Relaxed point defects in CdZnSn2O6 (P-1)

Each is one defect in a periodic cell, named by the atoms that it adds and removes. Nearby atoms may have rearranged, and its site needn't be the most stable one. Unless it was free, the lattice is the bulk crystal's, which may come from another functional.

Zn in place of one O atom (Cd8O47Sn16Zn9, charge +4), loosely relaxed in r2SCAN:
80
Lattice="-10.8493 0.0003 -0.0003 -5.3267 -9.4525 -0.0004 4.1386 -3.4335 9.8127" pbc="T T T"
Zn -11.437 -3.262 0.709
Zn -14.125 -8.096 0.755
Zn -8.672 -7.991 0.814
Zn -6.137 -3.314 0.992
O -9.773 -6.275 1.199
O -12.427 -4.893 1.223
O -1.687 -1.602 1.188
O -12.266 -7.995 1.255
O -6.851 -7.917 1.343
O -4.335 -6.398 1.261
O -4.228 -3.18 1.271
O -7.139 -1.602 1.272
O -15.032 -9.669 1.364
O -9.621 -9.588 1.354
O -7.024 -4.947 1.396
O -9.696 -3.224 1.482
Sn -3.369 -4.806 2.185
Sn -11.423 -9.539 2.291
Sn -6.006 -9.535 2.253
Sn -11.546 -6.392 2.251
Sn -8.812 -4.815 2.368
Sn -6.116 -6.412 2.546
Sn -3.417 -1.687 2.475
Sn -8.838 -1.668 2.583
O -7.598 -9.849 3.547
O -4.975 -5.005 3.494
O -2.708 -3.355 3.517
O -5.151 -1.422 3.547
O -13.015 -9.72 3.604
O -5.441 -8.027 3.596
O -10.776 -7.927 3.559
O -7.894 -6.171 3.619
O -2.307 -6.175 3.591
O -8.182 -3.313 3.648
O 0.285 -1.355 3.608
O -10.553 -5.139 3.691
Cd -8.618 -8.117 4.343
Cd -3.396 -8.011 4.315
Cd -0.64 -3.171 4.3
Cd -6.095 -3.251 4.376
Zn -11.27 -6.599 4.972
Cd -3.521 -4.796 5.275
Cd -11.444 -9.641 5.449
Cd -5.976 -9.582 5.436
Cd -8.684 -4.823 5.521
O -12.322 -11.455 6.239
O -6.884 -11.52 6.212
O -9.377 -9.507 6.242
O -3.879 -9.492 6.229
O -7.101 -7.798 6.23
O -4.15 -6.645 6.244
O -6.635 -4.818 6.223
O -4.457 -3.071 6.214
O 0.928 -3.126 6.305
O -1.485 -7.554 6.367
O -9.818 -6.59 6.426
Sn -8.657 -11.203 7.24
Sn -3.19 -11.138 7.266
Sn -5.962 -6.432 7.271
Sn -3.265 -7.991 7.533
Sn -8.634 -8.094 7.556
Sn -6.046 -3.33 7.554
Sn -0.576 -3.134 7.688
Sn -0.45 -6.604 7.917
O -2.451 -3.372 8.315
O -7.76 -9.737 8.39
O -2.343 -9.593 8.37
O 2.976 -3.18 8.45
O -5.071 -7.877 8.45
O -5.214 -4.935 8.483
O 0.186 -4.821 8.507
O -10.333 -11.294 8.592
O -4.88 -11.14 8.643
O -7.727 -6.504 8.562
O 0.524 -8.115 8.716
O -2.296 -6.555 8.758
Zn -5.969 -9.459 9.032
Zn -0.609 -9.689 9.127
Zn -3.431 -4.838 9.145
Zn 2.103 -4.771 9.057

Zn in place of one O atom (Cd8O47Sn16Zn9, charge -2), loosely relaxed in r2SCAN:
80
Lattice="-10.8493 0.0003 -0.0003 -5.3267 -9.4525 -0.0004 4.1386 -3.4335 9.8127" pbc="T T T"
Zn -8.649 -8.029 0.747
Zn -11.332 -3.264 0.716
Zn -14.06 -7.964 0.769
O -9.711 -6.309 1.169
O -4.281 -6.289 1.168
Zn -6.003 -3.075 1.216
O -1.619 -1.595 1.203
O -6.811 -7.901 1.29
O -12.296 -4.854 1.302
O -6.858 -4.84 1.324
O -4.095 -3.144 1.329
O -14.945 -9.609 1.363
O -9.582 -9.613 1.381
O -12.241 -7.885 1.364
O -9.538 -3.112 1.365
O -7.133 -1.439 1.462
Sn -5.952 -9.505 2.208
Sn -8.707 -4.771 2.202
Sn -3.263 -4.766 2.223
Sn -11.372 -9.433 2.38
Sn -6.015 -6.382 2.464
Sn -11.429 -6.344 2.483
Sn -3.341 -1.642 2.533
Sn -8.807 -1.625 2.673
O -7.559 -9.718 3.534
O -5.312 -8.003 3.493
O -10.679 -7.93 3.546
O -7.772 -6.13 3.487
O -2.351 -6.11 3.491
O -10.317 -4.979 3.51
O -4.909 -4.993 3.491
O -8.046 -3.308 3.571
O -2.668 -3.278 3.568
O -5.125 -1.455 3.552
O 0.243 -1.404 3.565
O -13.003 -9.709 3.697
Cd -8.646 -7.978 4.386
Cd -3.287 -7.949 4.357
Cd -0.63 -3.287 4.418
Cd -6.007 -3.317 4.46
Cd -6.005 -9.62 5.417
Cd -3.381 -4.91 5.401
Cd -8.714 -4.85 5.371
Cd -11.409 -9.728 5.472
O -1.64 -7.935 5.952
O -4.316 -6.779 6.137
O -1.307 -4.817 6.135
O -3.965 -9.717 6.238
O -9.348 -9.615 6.226
O -7.127 -7.891 6.232
O -9.573 -6.743 6.176
O 0.939 -3.187 6.242
O -12.351 -11.573 6.257
O -6.908 -11.462 6.307
O -6.68 -4.9 6.256
O -4.459 -3.159 6.282
Sn -0.54 -6.559 7.008
Sn -3.268 -11.334 7.306
Sn -8.682 -11.22 7.299
Sn -5.979 -6.536 7.28
Sn -3.316 -8.251 7.482
Sn -8.718 -8.106 7.548
Sn -6.085 -3.403 7.589
Sn -0.694 -3.425 7.577
O 0.25 -5.03 8.345
O -5.257 -8.086 8.388
O 0.28 -8.034 8.355
O -2.43 -9.92 8.464
O -7.96 -9.722 8.524
O -5.239 -4.994 8.517
O 2.949 -3.348 8.49
O -2.505 -3.205 8.516
O -5.004 -11.355 8.616
O -10.405 -11.325 8.617
O -7.729 -6.578 8.59
Zn -2.317 -6.48 8.798
Zn -6.11 -9.668 9.022
Zn -0.644 -9.601 9.013
Zn 2 -4.934 9.055
Zn -3.55 -4.614 9.376

Zn in place of one O atom (Cd8O47Sn16Zn9, charge +3, atomic moments summing to 0.6 μB), loosely relaxed in r2SCAN:
80
Lattice="-10.8493 0.0003 -0.0003 -5.3267 -9.4525 -0.0004 4.1386 -3.4335 9.8127" pbc="T T T"
Zn -11.437 -3.268 0.718
Zn -14.134 -8.087 0.752
Zn -8.669 -8.009 0.786
Zn -6.134 -3.309 0.973
O -9.762 -6.288 1.176
O -12.437 -4.89 1.213
O -1.681 -1.604 1.199
O -12.273 -7.998 1.252
O -4.34 -6.384 1.258
O -4.238 -3.184 1.302
O -7.138 -1.598 1.271
O -15.034 -9.664 1.366
O -9.622 -9.586 1.379
O -6.855 -7.92 1.353
O -7.007 -4.949 1.399
O -9.679 -3.226 1.46
Sn -11.541 -6.392 2.229
Sn -3.367 -4.806 2.212
Sn -11.43 -9.534 2.302
Sn -6.006 -9.541 2.262
Sn -8.804 -4.822 2.351
Sn -3.416 -1.688 2.487
Sn -6.103 -6.414 2.557
Sn -8.841 -1.675 2.579
O -4.951 -5.031 3.539
O -2.699 -3.343 3.521
O -7.603 -9.837 3.554
O -13.029 -9.724 3.6
O -5.431 -8.036 3.597
O -10.797 -7.911 3.568
O -7.887 -6.176 3.611
O -2.307 -6.185 3.556
O -10.538 -5.134 3.635
O -8.158 -3.32 3.63
O -5.156 -1.417 3.559
O 0.276 -1.383 3.602
Cd -3.388 -8.004 4.326
Cd -8.644 -8.112 4.352
Cd -6.064 -3.269 4.389
Cd -0.644 -3.201 4.355
Zn -11.316 -6.537 4.969
Cd -3.388 -4.789 5.341
Cd -5.98 -9.579 5.436
Cd -11.451 -9.635 5.46
Cd -8.682 -4.825 5.503
O -12.324 -11.458 6.241
O -6.887 -11.484 6.229
O -9.378 -9.508 6.248
O -3.885 -9.505 6.227
O -7.105 -7.798 6.234
O -4.152 -6.651 6.244
O -6.638 -4.818 6.231
O -4.444 -3.074 6.23
O -1.501 -7.622 6.335
O 0.952 -3.127 6.293
O -9.802 -6.6 6.383
Sn -8.654 -11.19 7.261
Sn -3.199 -11.151 7.272
Sn -5.956 -6.436 7.269
Sn -3.266 -8.003 7.528
Sn -8.656 -8.075 7.556
Sn -6.039 -3.325 7.555
Sn -0.599 -3.214 7.636
Sn -0.49 -6.532 7.826
O -7.783 -9.707 8.413
O -2.365 -9.608 8.388
O -5.076 -7.895 8.445
O -2.462 -3.324 8.369
O -5.215 -4.935 8.486
O 2.991 -3.177 8.463
O -10.35 -11.271 8.597
O -4.911 -11.189 8.62
O -7.716 -6.504 8.566
O 0.221 -4.823 8.569
O 0.473 -8.052 8.677
O -2.316 -6.559 8.75
Zn -5.969 -9.489 9.005
Zn -0.611 -9.645 9.12
Zn -3.424 -4.832 9.133
Zn 2.126 -4.775 9.062

Sn in place of one O atom (Cd8O47Sn17Zn8, charge +2), loosely relaxed in r2SCAN:
80
Lattice="-10.8493 0.0003 -0.0003 -5.3267 -9.4525 -0.0004 4.1386 -3.4335 9.8127" pbc="T T T"
Zn -10.352 -1.551 0.157
Zn -8.715 -8.078 0.789
Zn -14.076 -8.038 0.756
Sn -11.772 -3.853 0.843
Zn -6.029 -3.339 0.773
O -1.43 -1.709 1.103
O -9.84 -6.364 1.212
O -4.391 -6.434 1.194
O -7.185 -1.665 1.231
O -6.978 -4.942 1.322
O -4.196 -3.218 1.327
O -9.763 -3.143 1.33
O -15.047 -9.664 1.405
O -9.59 -9.719 1.352
O -12.254 -7.953 1.381
O -6.901 -8.017 1.391
Sn -11.432 -9.634 2.232
Sn -3.371 -4.9 2.221
Sn -8.792 -4.844 2.21
Sn -6.04 -9.546 2.403
Sn -6.115 -6.452 2.504
Sn -3.481 -1.758 2.577
Sn -11.421 -6.599 2.685
Sn -8.804 -1.702 2.711
O -10.483 -4.986 3.431
O -7.894 -6.19 3.519
O -2.36 -6.206 3.513
O -4.946 -5.104 3.529
O -2.629 -3.375 3.493
O -5.239 -1.537 3.546
O -7.651 -9.895 3.582
O -13.03 -9.732 3.587
O -10.704 -8.198 3.613
O -5.401 -8.043 3.627
O -8.175 -3.404 3.574
O 0.256 -1.454 3.632
Cd -8.649 -8.078 4.407
Cd -6.082 -3.389 4.359
Cd -3.327 -8.017 4.462
Cd -0.659 -3.299 4.522
Cd -11.438 -9.628 5.43
Cd -8.778 -4.894 5.408
Cd -3.323 -4.883 5.4
Cd -5.975 -9.651 5.509
O -12.381 -11.475 6.218
O -7.145 -7.902 6.225
O -6.693 -4.883 6.215
O -4.407 -3.13 6.237
O -6.897 -11.461 6.338
O -9.376 -9.622 6.256
O -3.942 -9.608 6.303
O -1.689 -7.885 6.293
O -9.687 -6.721 6.26
O -4.197 -6.741 6.268
O -1.299 -4.859 6.293
O 0.982 -3.175 6.33
Sn -5.988 -6.543 7.171
Sn -8.661 -11.217 7.34
Sn -3.239 -11.238 7.342
Sn -0.593 -6.505 7.312
Sn -6.053 -3.318 7.427
Sn -8.773 -8.102 7.501
Sn -3.3 -8.113 7.6
Sn -0.652 -3.373 7.613
O -5.167 -4.97 8.409
O -7.918 -9.651 8.538
O -2.464 -9.734 8.523
O -5.159 -7.966 8.474
O 0.309 -7.989 8.495
O 0.153 -4.999 8.532
O 3.052 -3.318 8.501
O -2.457 -3.226 8.55
O -10.398 -11.326 8.606
O -4.962 -11.306 8.65
O -7.718 -6.557 8.602
O -2.308 -6.581 8.629
Zn -6.041 -9.626 9.003
Zn -0.626 -9.608 9.037
Zn -3.28 -4.883 9.02
Zn 1.968 -4.852 8.987

Sn in place of one O atom (Cd8O47Sn17Zn8, charge +4), loosely relaxed in r2SCAN:
80
Lattice="-10.8493 0.0003 -0.0003 -5.3267 -9.4525 -0.0004 4.1386 -3.4335 9.8127" pbc="T T T"
Zn -11.424 -3.25 0.718
Zn -14.13 -8.085 0.764
Zn -8.639 -8.01 0.758
Zn -6.142 -3.3 0.991
O -9.735 -6.292 1.133
O -12.242 -8.034 1.218
O -12.462 -4.865 1.171
O -1.692 -1.595 1.21
O -6.84 -7.909 1.345
O -4.343 -6.39 1.264
O -4.244 -3.153 1.293
O -7.121 -1.586 1.282
O -15.034 -9.654 1.373
O -6.995 -4.951 1.386
O -9.651 -3.198 1.414
O -9.619 -9.523 1.459
Sn -11.532 -6.386 2.1
Sn -3.384 -4.795 2.185
Sn -11.44 -9.528 2.338
Sn -6.013 -9.526 2.261
Sn -8.796 -4.804 2.309
Sn -3.419 -1.673 2.508
Sn -6.113 -6.406 2.565
Sn -8.837 -1.671 2.57
O -2.315 -6.262 3.456
O -10.57 -5.067 3.487
O -4.952 -5.02 3.531
O -2.711 -3.356 3.516
O -7.603 -9.829 3.574
O -13.03 -9.721 3.614
O -5.467 -8.025 3.61
O -7.92 -6.163 3.604
O -8.162 -3.32 3.614
O -5.152 -1.386 3.596
O 0.293 -1.348 3.601
O -10.891 -7.759 3.71
Cd -3.447 -8.061 4.329
Cd -0.654 -3.129 4.328
Cd -8.683 -8.103 4.351
Cd -6.075 -3.26 4.375
Sn -0.76 -6.196 5.044
Cd -6.009 -9.573 5.442
Cd -3.453 -4.755 5.365
Cd -11.411 -9.674 5.498
Cd -8.62 -4.843 5.501
O -12.331 -11.485 6.234
O -6.872 -11.501 6.228
O -3.908 -9.531 6.244
O -7.096 -7.787 6.234
O -4.107 -6.681 6.235
O -6.588 -4.829 6.217
O -4.453 -3.037 6.223
O -9.338 -9.513 6.264
O 0.954 -3.178 6.275
O -1.451 -7.753 6.425
O -9.826 -6.614 6.4
Sn -8.635 -11.202 7.274
Sn -3.2 -11.181 7.258
Sn -5.929 -6.445 7.266
Sn -3.258 -8.042 7.546
Sn -8.613 -8.099 7.574
Sn -6.03 -3.332 7.556
Sn -0.582 -3.23 7.621
Sn -0.444 -6.61 7.947
O -2.444 -3.381 8.322
O -7.753 -9.735 8.433
O -2.386 -9.654 8.413
O -5.06 -7.893 8.452
O -5.189 -4.943 8.471
O 2.995 -3.2 8.452
O -10.33 -11.292 8.604
O -4.895 -11.223 8.605
O -7.707 -6.5 8.562
O 0.21 -4.842 8.569
O 0.53 -8.126 8.731
O -2.296 -6.577 8.753
Zn -5.923 -9.516 8.951
Zn -0.632 -9.698 9.128
Zn -3.416 -4.846 9.149
Zn 2.128 -4.783 9.065

Sn in place of one O atom (Cd8O47Sn17Zn8, charge +6), loosely relaxed in r2SCAN:
80
Lattice="-10.8493 0.0003 -0.0003 -5.3267 -9.4525 -0.0004 4.1386 -3.4335 9.8127" pbc="T T T"
Zn -14.141 -8.135 0.725
Zn -11.426 -3.243 0.68
Zn -8.666 -7.983 0.79
Zn -6.261 -3.294 1.026
O -4.305 -3.096 1.076
O -4.329 -6.417 1.226
O -9.793 -6.262 1.208
O -12.473 -4.883 1.214
O -1.69 -1.602 1.174
O -12.302 -7.995 1.309
O -6.859 -7.936 1.345
O -7.186 -1.576 1.274
O -15.035 -9.679 1.388
O -9.647 -9.537 1.375
O -7.037 -4.977 1.366
O -9.741 -3.237 1.542
Sn -3.48 -4.713 1.979
Sn -11.573 -6.368 2.181
Sn -11.445 -9.555 2.29
Sn -6.006 -9.546 2.261
Sn -8.801 -4.819 2.358
Sn -3.43 -1.657 2.414
Sn -6.124 -6.43 2.523
Sn -8.847 -1.668 2.613
O -4.948 -5.008 3.399
O -2.762 -3.385 3.377
O -7.587 -9.912 3.549
O -5.157 -1.46 3.499
O -12.989 -9.719 3.641
O -5.485 -8.023 3.608
O -10.705 -7.913 3.617
O -7.898 -6.154 3.625
O -8.156 -3.322 3.628
O 0.298 -1.334 3.646
O -10.585 -5.131 3.734
O -2.129 -6.284 3.857
Cd -8.478 -8.14 4.332
Cd -3.469 -8.085 4.341
Cd -6.076 -3.287 4.347
Cd -0.731 -3.115 4.251
Sn -11.316 -6.606 5.013
Cd -3.572 -4.798 5.209
Cd -11.381 -9.794 5.438
Cd -5.963 -9.609 5.479
Cd -8.62 -4.721 5.529
O -12.356 -11.515 6.212
O -6.891 -11.544 6.185
O -9.364 -9.481 6.237
O -3.87 -9.476 6.247
O -7.096 -7.803 6.236
O -4.11 -6.652 6.247
O -6.578 -4.838 6.184
O -4.452 -3.055 6.177
O 0.925 -3.114 6.306
O -1.394 -7.583 6.515
O -9.891 -6.463 6.455
Sn -8.644 -11.216 7.229
Sn -3.192 -11.134 7.27
Sn -5.938 -6.438 7.261
Sn -6.03 -3.341 7.529
Sn -8.597 -8.125 7.577
Sn -3.264 -7.989 7.569
Sn -0.574 -3.127 7.684
Sn -0.42 -6.574 8.206
O -2.443 -3.362 8.323
O -7.739 -9.766 8.397
O -2.346 -9.596 8.38
O -5.072 -7.86 8.476
O -7.739 -6.502 8.545
O -5.234 -4.938 8.488
O 3.013 -3.151 8.451
O -10.315 -11.311 8.57
O -4.877 -11.133 8.639
O 0.231 -4.761 8.567
O 0.582 -8.161 8.759
O -2.335 -6.537 8.791
Zn -5.942 -9.463 9.012
Zn 2.16 -4.728 9.049
Zn -0.609 -9.745 9.075
Zn -3.455 -4.807 9.134

Sn in place of one O atom (Cd8O47Sn17Zn8, charge -2), loosely relaxed in r2SCAN:
80
Lattice="-10.8493 0.0003 -0.0003 -5.3267 -9.4525 -0.0004 4.1386 -3.4335 9.8127" pbc="T T T"
Zn -8.652 -8.064 0.686
Zn -14.07 -7.937 0.811
Zn -11.395 -3.276 0.798
Zn -6.052 -3.297 0.852
O -12.158 -8.011 1.116
O -9.703 -6.365 1.109
O -4.436 -6.301 1.143
O -12.376 -4.882 1.188
O -7.072 -1.584 1.211
O -1.607 -1.571 1.214
O -14.997 -9.574 1.324
O -9.573 -9.639 1.319
O -6.968 -4.91 1.34
O -4.209 -3.161 1.274
O -9.564 -3.125 1.295
O -6.866 -7.911 1.351
Sn -3.343 -4.794 2.133
Sn -11.385 -9.513 2.23
Sn -5.971 -9.481 2.244
Sn -8.78 -4.797 2.208
Sn -11.482 -6.436 2.267
Sn -6.088 -6.388 2.506
Sn -3.379 -1.654 2.452
Sn -8.791 -1.628 2.481
O -2.526 -6.456 3.024
O -10.458 -5.018 3.358
O -2.665 -3.281 3.381
O -13.005 -9.718 3.539
O -7.599 -9.741 3.535
O -10.756 -7.986 3.473
O -4.991 -4.95 3.472
O -8.14 -3.284 3.52
O -5.137 -1.413 3.527
O 0.337 -1.317 3.537
O -5.329 -7.983 3.561
O -7.849 -6.144 3.561
Cd -0.654 -3.032 4.324
Cd -6.146 -3.205 4.381
Cd -8.735 -8.013 4.454
Cd -3.239 -7.974 4.487
Cd -11.353 -9.653 5.391
Cd -5.937 -9.505 5.403
Sn -1.286 -5.431 5.384
Cd -8.715 -4.916 5.432
Cd -3.817 -4.841 5.413
O 1.126 -3.136 6.225
O -4.516 -2.97 6.236
O -12.323 -11.445 6.301
O -6.845 -11.289 6.303
O -9.319 -9.556 6.289
O -3.935 -9.602 6.315
O -7.037 -7.865 6.332
O -4.243 -6.859 6.333
O -6.607 -4.861 6.26
O -9.489 -6.777 6.4
O -1.55 -8.23 6.642
Sn -8.605 -11.195 7.309
Sn -3.228 -11.237 7.331
Sn -5.96 -6.496 7.383
Sn -0.623 -3.468 7.396
Sn -8.626 -8.123 7.644
Sn -0.453 -6.632 7.559
Sn -6.04 -3.323 7.589
Sn -3.297 -8.156 7.678
O -2.454 -3.283 8.395
O -7.838 -9.73 8.55
O -5.153 -4.94 8.472
O 3.026 -3.252 8.527
O -4.983 -11.397 8.555
O -10.36 -11.261 8.622
O -5.114 -7.991 8.584
O -7.661 -6.532 8.648
O 0.269 -4.966 8.606
O -2.569 -9.803 8.661
O 0.456 -8.059 8.677
O -2.33 -6.619 8.723
Zn -5.971 -9.688 8.941
Zn -0.681 -9.629 8.99
Zn -3.318 -4.865 9.036
Zn 2.094 -4.847 9.061

Sn in place of one O atom (Cd8O47Sn17Zn8, charge +3, atomic moments summing to 0.7 μB), loosely relaxed in r2SCAN:
80
Lattice="-10.8493 0.0003 -0.0003 -5.3267 -9.4525 -0.0004 4.1386 -3.4335 9.8127" pbc="T T T"
Zn -10.366 -1.544 0.145
Zn -8.708 -8.081 0.778
Zn -14.074 -8.036 0.754
Zn -6.025 -3.343 0.759
Sn -11.808 -3.808 0.899
O -1.454 -1.695 1.113
O -9.839 -6.357 1.197
O -4.373 -6.405 1.204
O -7.194 -1.673 1.231
O -9.596 -9.719 1.346
O -6.974 -4.94 1.33
O -9.809 -3.159 1.315
O -4.183 -3.231 1.321
O -15.053 -9.666 1.398
O -12.251 -7.962 1.369
O -6.895 -8.009 1.391
Sn -11.437 -9.638 2.23
Sn -8.795 -4.845 2.203
Sn -3.432 -4.889 2.268
Sn -6.04 -9.541 2.405
Sn -6.129 -6.451 2.517
Sn -3.477 -1.743 2.569
Sn -11.41 -6.608 2.658
Sn -8.816 -1.693 2.7
O -2.362 -6.189 3.449
O -10.492 -4.988 3.412
O -7.907 -6.19 3.524
O -2.609 -3.375 3.455
O -5.237 -1.545 3.536
O -7.653 -9.885 3.583
O -13.033 -9.733 3.581
O -10.709 -8.199 3.609
O -5.391 -8.037 3.622
O -4.977 -5.101 3.569
O -8.192 -3.396 3.553
O 0.249 -1.459 3.623
Cd -8.659 -8.079 4.43
Cd -6.11 -3.372 4.373
Cd -3.316 -8.009 4.454
Cd -0.647 -3.305 4.53
Cd -11.432 -9.63 5.434
Cd -8.774 -4.9 5.408
Cd -3.322 -4.881 5.43
Cd -5.973 -9.652 5.512
O -12.376 -11.483 6.213
O -7.139 -7.903 6.247
O -6.695 -4.893 6.234
O -4.405 -3.127 6.237
O -6.895 -11.463 6.336
O -9.375 -9.62 6.269
O -3.936 -9.611 6.294
O -1.684 -7.879 6.276
O -9.668 -6.722 6.279
O -4.192 -6.745 6.262
O -1.292 -4.863 6.283
O 0.988 -3.182 6.328
Sn -5.975 -6.549 7.181
Sn -8.656 -11.215 7.344
Sn -3.234 -11.241 7.336
Sn -0.585 -6.508 7.309
Sn -6.047 -3.32 7.43
Sn -8.765 -8.107 7.524
Sn -3.29 -8.12 7.589
Sn -0.649 -3.375 7.611
O -5.162 -4.974 8.411
O -2.452 -9.737 8.513
O -5.142 -7.972 8.468
O 0.311 -7.986 8.504
O 0.152 -5.002 8.532
O 3.058 -3.323 8.503
O -2.455 -3.233 8.544
O -10.397 -11.327 8.611
O -4.953 -11.311 8.643
O -7.914 -9.656 8.556
O -2.304 -6.585 8.621
O -7.7 -6.573 8.654
Zn -6.029 -9.631 8.985
Zn -0.619 -9.608 9.035
Zn -3.275 -4.887 9.018
Zn 1.967 -4.853 8.978

Sn in place of one O atom (Cd8O47Sn17Zn8, charge +5, atomic moments summing to 0.7 μB), loosely relaxed in r2SCAN:
80
Lattice="-10.8493 0.0003 -0.0003 -5.3267 -9.4525 -0.0004 4.1386 -3.4335 9.8127" pbc="T T T"
Zn -11.428 -3.247 0.705
Zn -14.14 -8.109 0.751
Zn -8.638 -8.01 0.771
Zn -6.151 -3.306 1
O -9.741 -6.281 1.142
O -12.258 -8.041 1.224
O -12.473 -4.868 1.18
O -1.69 -1.604 1.204
O -6.837 -7.919 1.347
O -4.325 -6.401 1.271
O -4.244 -3.157 1.27
O -7.132 -1.598 1.283
O -15.034 -9.671 1.376
O -9.616 -9.54 1.434
O -6.997 -4.961 1.381
O -9.679 -3.217 1.452
Sn -11.541 -6.391 2.073
Sn -3.396 -4.788 2.178
Sn -11.431 -9.546 2.32
Sn -6.008 -9.539 2.263
Sn -8.79 -4.811 2.318
Sn -3.416 -1.682 2.493
Sn -6.115 -6.415 2.558
Sn -8.836 -1.673 2.583
O -4.955 -5.026 3.516
O -2.714 -3.375 3.519
O -7.589 -9.865 3.573
O -13.01 -9.722 3.619
O -5.48 -8.029 3.618
O -2.261 -6.268 3.555
O -7.919 -6.163 3.61
O -10.59 -5.094 3.552
O -8.169 -3.327 3.622
O -5.146 -1.407 3.579
O 0.301 -1.345 3.618
O -10.819 -7.82 3.651
Cd -8.607 -8.124 4.343
Cd -3.46 -8.082 4.33
Cd -0.663 -3.122 4.335
Cd -6.082 -3.261 4.361
Sn -0.645 -6.37 4.973
Cd -3.525 -4.759 5.337
Cd -11.402 -9.717 5.49
Cd -6.004 -9.575 5.455
Cd -8.61 -4.79 5.506
O -12.351 -11.497 6.221
O -6.88 -11.497 6.234
O -3.907 -9.508 6.245
O -7.109 -7.779 6.24
O -4.109 -6.666 6.241
O -6.578 -4.823 6.207
O -4.464 -3.02 6.216
O -9.346 -9.49 6.26
O 0.929 -3.16 6.282
O -1.444 -7.682 6.402
O -9.884 -6.538 6.366
Sn -8.643 -11.197 7.271
Sn -3.204 -11.161 7.257
Sn -5.938 -6.432 7.269
Sn -8.61 -8.108 7.588
Sn -3.266 -8.021 7.551
Sn -6.038 -3.326 7.556
Sn -0.582 -3.188 7.655
Sn -0.442 -6.587 7.991
O -2.451 -3.384 8.315
O -7.751 -9.74 8.439
O -2.355 -9.624 8.378
O 2.988 -3.182 8.448
O -5.067 -7.872 8.459
O -5.204 -4.934 8.48
O -10.333 -11.287 8.598
O -4.882 -11.19 8.62
O -7.728 -6.494 8.552
O 0.209 -4.816 8.572
O 0.534 -8.121 8.718
O -2.302 -6.566 8.756
Zn -5.918 -9.496 8.953
Zn -0.624 -9.699 9.136
Zn 2.13 -4.762 9.067
Zn -3.431 -4.836 9.158

Sn in place of one Cd atom (Cd7O48Sn17Zn8, charge +2), loosely relaxed in r2SCAN:
80
Lattice="-10.8493 0.0003 -0.0003 -5.3267 -9.4525 -0.0004 4.1386 -3.4335 9.8127" pbc="T T T"
Zn -8.611 -8.023 0.745
Zn -14.068 -8.033 0.757
Zn -11.421 -3.331 0.758
Zn -5.976 -3.289 0.759
O -9.725 -6.34 1.204
O -4.311 -6.33 1.203
O -7.081 -1.582 1.243
O -1.648 -1.629 1.213
O -14.995 -9.66 1.308
O -9.544 -9.626 1.347
O -12.233 -7.921 1.321
O -6.898 -4.907 1.321
O -9.589 -3.209 1.33
O -4.153 -3.199 1.345
O -6.78 -7.933 1.397
O -12.346 -4.936 1.431
Sn -5.948 -9.572 2.247
Sn -11.377 -9.514 2.237
Sn -8.72 -4.81 2.251
Sn -3.328 -4.82 2.271
Sn -11.45 -6.437 2.532
Sn -6.016 -6.394 2.514
Sn -8.81 -1.679 2.51
Sn -3.372 -1.683 2.528
O -7.767 -6.163 3.536
O -8.09 -3.284 3.547
O -5.179 -1.432 3.525
O -7.56 -9.751 3.551
O -13.139 -9.575 3.586
O -10.755 -8.054 3.576
O -5.105 -8.037 3.577
O -2.46 -6.381 3.583
O -10.347 -5.059 3.556
O -4.914 -5.046 3.574
O -2.675 -3.341 3.58
O 0.293 -1.44 3.55
Cd -8.694 -7.997 4.387
Cd -6.05 -3.296 4.401
Cd -0.604 -3.298 4.392
Sn -3.286 -8.015 4.556
Cd -6.074 -9.656 5.432
Cd -11.343 -9.631 5.42
Cd -8.766 -4.864 5.408
Cd -3.355 -4.773 5.452
O -3.911 -9.472 6.106
O -1.767 -7.858 6.135
O -4.196 -6.782 6.134
O -7.111 -7.855 6.237
O -9.668 -6.719 6.248
O -6.708 -4.843 6.234
O -1.301 -4.848 6.241
O 0.959 -3.103 6.239
O -6.923 -11.47 6.292
O -12.33 -11.431 6.256
O -9.329 -9.577 6.251
O -4.473 -3.079 6.272
Sn -8.668 -11.197 7.336
Sn -3.239 -11.209 7.252
Sn -6.019 -6.48 7.251
Sn -0.578 -6.466 7.252
Sn -8.746 -8.066 7.55
Sn -3.31 -8.063 7.618
Sn -6.079 -3.35 7.562
Sn -0.643 -3.345 7.569
O -2.476 -9.697 8.434
O -5.147 -7.974 8.417
O 0.232 -7.995 8.396
O -5.175 -4.994 8.401
O -7.902 -9.662 8.504
O 0.207 -4.966 8.457
O -2.457 -3.243 8.499
O 2.948 -3.245 8.462
O -10.406 -11.282 8.62
O -4.945 -11.243 8.581
O -7.729 -6.563 8.604
O -2.299 -6.545 8.58
Zn -6.075 -9.58 9.073
Zn -0.641 -9.601 9.056
Zn 2.031 -4.862 9.059
Zn -3.39 -4.835 9.077
